Relaxed structures: P63/mmc Li3P(10-10) on P63/mmc MoSe2(0001)

2 cells of Li3P(10-10) on 7 of MoSe2(0001), with [1-21-3] along [5-4-10]; the film is strained by +3.7% and +0.7% in the plane and −0.5% along its normal. The learned potential PET-MAD placed the film on the substrate, for up to three pairs of terminations. DFT then relaxed up to 6 Å on each side of the interface, with the rest of the substrate held and the rest of the film rigid, and the same atoms of each slab alone.

The interface (84 Li, 28 Mo, 28 P and 56 Se atoms), relaxed in r2SCAN+rVV10:
196
Lattice="-1.655 8.5995 0 -6.6199 -5.733 0 0 0 64" pbc="T T F"
Se -6.615 -1.911 6.761
Se -3.305 -1.911 6.761
Se -4.96 0.955 6.761
Se -1.65 0.955 6.761
Se -6.615 3.822 6.761
Se -3.305 3.822 6.761
Se -1.65 6.688 6.761
Mo -6.617 -3.823 8.416
Mo -4.962 -0.956 8.416
Mo -1.652 -0.956 8.416
Mo -6.617 1.91 8.416
Mo -3.307 1.91 8.416
Mo -4.962 4.777 8.416
Mo -1.652 4.777 8.416
Se -6.617 -1.912 10.065
Se -3.307 -1.912 10.065
Se -4.962 0.954 10.065
Se -1.653 0.954 10.065
Se -6.617 3.821 10.065
Se -3.308 3.821 10.065
Se -1.653 6.687 10.065
Se -6.62 -3.822 13.35
Se -4.965 -0.955 13.35
Se -1.655 -0.956 13.35
Se -6.62 1.911 13.35
Se -3.31 1.911 13.35
Se -4.965 4.777 13.35
Se -1.655 4.777 13.35
Mo -6.62 -1.911 15.009
Mo -3.31 -1.911 15.009
Mo -4.965 0.956 15.009
Mo -1.655 0.955 15.009
Mo -6.62 3.822 15.009
Mo -3.31 3.822 15.009
Mo -1.655 6.689 15.009
Se -6.62 -3.822 16.668
Se -4.965 -0.955 16.668
Se -1.655 -0.956 16.668
Se -6.62 1.911 16.668
Se -3.31 1.911 16.668
Se -4.965 4.777 16.668
Se -1.655 4.777 16.668
Se -6.62 -1.911 19.913
Se -3.31 -1.911 19.913
Se -4.965 0.956 19.913
Se -1.655 0.955 19.913
Se -6.62 3.822 19.913
Se -3.31 3.822 19.913
Se -1.655 6.689 19.913
Mo -6.62 -3.822 21.572
Mo -4.965 -0.955 21.572
Mo -1.655 -0.956 21.572
Mo -6.62 1.911 21.572
Mo -3.31 1.911 21.572
Mo -4.965 4.777 21.572
Mo -1.655 4.777 21.572
Se -6.62 -1.911 23.231
Se -3.31 -1.911 23.231
Se -4.965 0.956 23.231
Se -1.655 0.955 23.231
Se -6.62 3.822 23.231
Se -3.31 3.822 23.231
Se -1.655 6.689 23.231
Se -6.606 -3.836 26.417
Se -4.951 -0.961 26.416
Se -1.639 -0.957 26.438
Se -6.607 1.904 26.427
Se -3.294 1.909 26.438
Se -4.944 4.776 26.426
Se -1.648 4.779 26.427
Mo -6.612 -1.923 28.062
Mo -3.301 -1.916 28.084
Mo -4.962 0.946 28.081
Mo -1.635 0.953 28.092
Mo -6.596 3.816 28.076
Mo -3.294 3.828 28.091
Mo -1.636 6.684 28.093
Se -6.589 -3.829 29.728
Se -4.957 -0.962 29.715
Se -3.309 1.915 29.735
Se -1.644 -0.967 29.755
Se -6.604 1.908 29.759
Se -4.953 4.781 29.754
Se -1.636 4.773 29.753
Li -5.919 -2.087 31.934
Li -2.509 0.69 31.928
Li -5.834 1.203 33.077
Li -2.518 4.063 33.097
Li -4.29 6.069 33.113
P -4.225 -0.664 33.156
P -0.933 2.199 33.16
Li -7.59 3.21 33.151
P -5.06 3.637 34.194
P -1.746 6.504 34.191
Li -5.056 -3.048 34.319
Li -6.713 -1.134 34.329
Li -1.755 -0.194 34.344
Li -3.399 1.729 34.294
Li -4.228 -0.66 35.546
Li -6.691 2.179 35.474
Li -0.923 2.203 35.547
Li -3.396 5.066 35.47
P -5.881 -2.098 36.71
Li -7.541 -0.192 36.711
P -2.569 0.765 36.715
Li -4.221 2.678 36.699
Li -5.881 4.585 36.693
Li -2.563 7.456 36.705
Li -6.709 -4.483 37.927
Li -3.399 -1.616 37.927
Li -5.049 0.279 37.925
Li -1.74 3.146 37.925
P -6.705 2.198 37.959
P -3.395 5.064 37.959
Li -5.879 -2.1 39.123
Li -2.569 0.766 39.123
Li -5.052 3.633 39.155
Li -1.742 6.499 39.155
P -4.224 -0.669 40.32
P -0.914 2.197 40.32
Li -5.88 1.252 40.35
Li -7.535 3.145 40.351
Li -2.57 4.118 40.35
Li -4.225 6.012 40.351
Li -5.054 -3.05 41.564
Li -6.704 -1.154 41.562
Li -1.744 -0.183 41.564
Li -3.394 1.713 41.562
P -5.05 3.631 41.596
P -1.74 6.498 41.596
Li -4.224 -0.667 42.76
Li -6.707 2.199 42.792
Li -0.914 2.2 42.76
Li -3.397 5.066 42.792
P -5.879 -2.102 43.957
Li -7.535 -0.181 43.987
P -2.569 0.764 43.957
Li -4.225 2.685 43.987
Li -5.88 4.579 43.988
Li -2.57 7.445 43.988
Li -6.709 -4.483 45.2
Li -3.399 -1.616 45.2
Li -5.049 0.279 45.199
P -6.705 2.198 45.233
Li -1.74 3.146 45.199
P -3.395 5.064 45.233
Li -5.879 -2.1 46.396
Li -2.569 0.766 46.396
Li -5.052 3.633 46.429
Li -1.742 6.499 46.429
P -4.224 -0.669 47.594
Li -5.88 1.252 47.624
P -0.914 2.197 47.594
Li -7.535 3.145 47.625
Li -2.57 4.118 47.624
Li -4.225 6.012 47.625
Li -5.054 -3.05 48.837
Li -6.704 -1.154 48.836
Li -1.744 -0.183 48.837
Li -3.394 1.713 48.836
P -5.05 3.631 48.87
P -1.74 6.498 48.87
Li -4.224 -0.667 50.033
Li -0.914 2.2 50.033
Li -6.707 2.199 50.066
Li -3.397 5.066 50.066
P -5.879 -2.102 51.231
P -2.569 0.764 51.231
Li -7.535 -0.181 51.261
Li -4.225 2.685 51.261
Li -5.88 4.579 51.262
Li -2.57 7.445 51.262
Li -6.71 -4.49 52.471
Li -3.4 -1.623 52.471
Li -5.052 0.285 52.471
P -6.705 2.198 52.483
Li -1.742 3.151 52.471
P -3.395 5.065 52.483
Li -5.877 -2.103 53.67
Li -2.567 0.763 53.67
Li -5.049 3.629 53.664
Li -1.739 6.496 53.664
Li -5.882 1.252 54.858
Li -7.535 3.146 54.86
Li -2.572 4.118 54.858
Li -4.226 6.012 54.86
P -4.224 -0.668 54.966
P -0.914 2.199 54.966
Li -5.003 -3.122 55.982
Li -6.76 -1.079 55.985
Li -1.693 -0.255 55.982
Li -3.45 1.788 55.985
P -5.048 3.637 56.084
P -1.738 6.503 56.084
Li -6.7 2.201 57.262
Li -3.39 5.067 57.262

The strained slab of P63/mmc Li3P(10-10) alone (84 Li and 28 P atoms), relaxed in r2SCAN+rVV10:
112
Lattice="-1.655 8.5995 0 -6.6199 -5.733 0 0 0 38.4" pbc="T T F"
Li -5.871 -2.1 6.533
Li -2.561 0.766 6.533
P -4.216 -0.666 7.71
P -0.907 2.201 7.71
Li -5.821 1.18 7.814
Li -7.584 3.218 7.81
Li -2.511 4.047 7.814
Li -4.274 6.085 7.81
P -5.045 3.633 8.829
P -1.735 6.5 8.829
Li -5.051 -3.049 8.936
Li -6.698 -1.152 8.935
Li -1.74 -0.183 8.936
Li -3.388 1.715 8.935
Li -4.218 -0.668 10.129
Li -6.7 2.198 10.125
Li -0.908 2.198 10.129
Li -3.39 5.065 10.125
P -5.872 -2.101 11.311
Li -7.53 -0.187 11.322
P -2.562 0.766 11.311
Li -4.22 2.68 11.322
Li -5.873 4.585 11.322
Li -2.563 7.452 11.322
Li -6.705 -4.482 12.532
Li -3.395 -1.615 12.532
Li -5.045 0.28 12.531
Li -1.735 3.147 12.531
P -6.701 2.199 12.565
P -3.391 5.065 12.565
Li -5.875 -2.099 13.728
Li -2.565 0.767 13.728
Li -5.048 3.634 13.76
Li -1.738 6.5 13.76
P -4.22 -0.668 14.925
P -0.91 2.199 14.925
Li -5.876 1.253 14.956
Li -7.531 3.146 14.957
Li -2.566 4.119 14.956
Li -4.221 6.013 14.957
Li -5.05 -3.048 16.169
Li -6.7 -1.153 16.168
Li -1.74 -0.182 16.169
Li -3.39 1.714 16.168
P -5.046 3.632 16.201
P -1.736 6.499 16.201
Li -4.22 -0.666 17.365
Li -6.703 2.2 17.397
Li -0.91 2.201 17.365
Li -3.393 5.067 17.397
P -5.875 -2.101 18.562
Li -7.531 -0.18 18.593
P -2.565 0.765 18.562
Li -4.221 2.686 18.593
Li -5.876 4.58 18.593
Li -2.566 7.446 18.593
Li -6.705 -4.482 19.806
Li -3.395 -1.615 19.806
Li -5.045 0.28 19.805
P -6.701 2.199 19.838
Li -1.735 3.147 19.805
P -3.391 5.065 19.838
Li -5.875 -2.099 21.002
Li -2.565 0.767 21.002
Li -5.048 3.634 21.034
Li -1.738 6.5 21.034
P -4.22 -0.668 22.199
Li -5.876 1.253 22.229
P -0.91 2.199 22.199
Li -7.531 3.146 22.23
Li -2.566 4.119 22.229
Li -4.221 6.013 22.23
Li -5.05 -3.048 23.443
Li -6.7 -1.153 23.441
Li -1.74 -0.182 23.443
Li -3.39 1.714 23.441
P -5.046 3.632 23.475
P -1.736 6.499 23.475
Li -4.22 -0.666 24.639
Li -0.91 2.201 24.639
Li -6.703 2.2 24.671
Li -3.393 5.067 24.671
P -5.875 -2.101 25.836
P -2.565 0.765 25.836
Li -7.531 -0.18 25.866
Li -4.221 2.686 25.866
Li -5.876 4.58 25.867
Li -2.566 7.446 25.867
Li -6.706 -4.488 27.076
Li -3.396 -1.622 27.076
Li -5.047 0.286 27.077
P -6.7 2.199 27.088
Li -1.738 3.152 27.077
P -3.391 5.066 27.088
Li -5.873 -2.102 28.275
Li -2.563 0.764 28.275
Li -5.045 3.631 28.27
Li -1.735 6.497 28.27
Li -5.878 1.253 29.463
Li -7.531 3.147 29.466
Li -2.568 4.119 29.463
Li -4.221 6.014 29.466
P -4.22 -0.666 29.572
P -0.91 2.2 29.572
Li -4.999 -3.121 30.588
Li -6.756 -1.077 30.59
Li -1.689 -0.254 30.588
Li -3.446 1.789 30.59
P -5.044 3.638 30.689
P -1.734 6.504 30.689
Li -6.696 2.202 31.867
Li -3.386 5.069 31.867
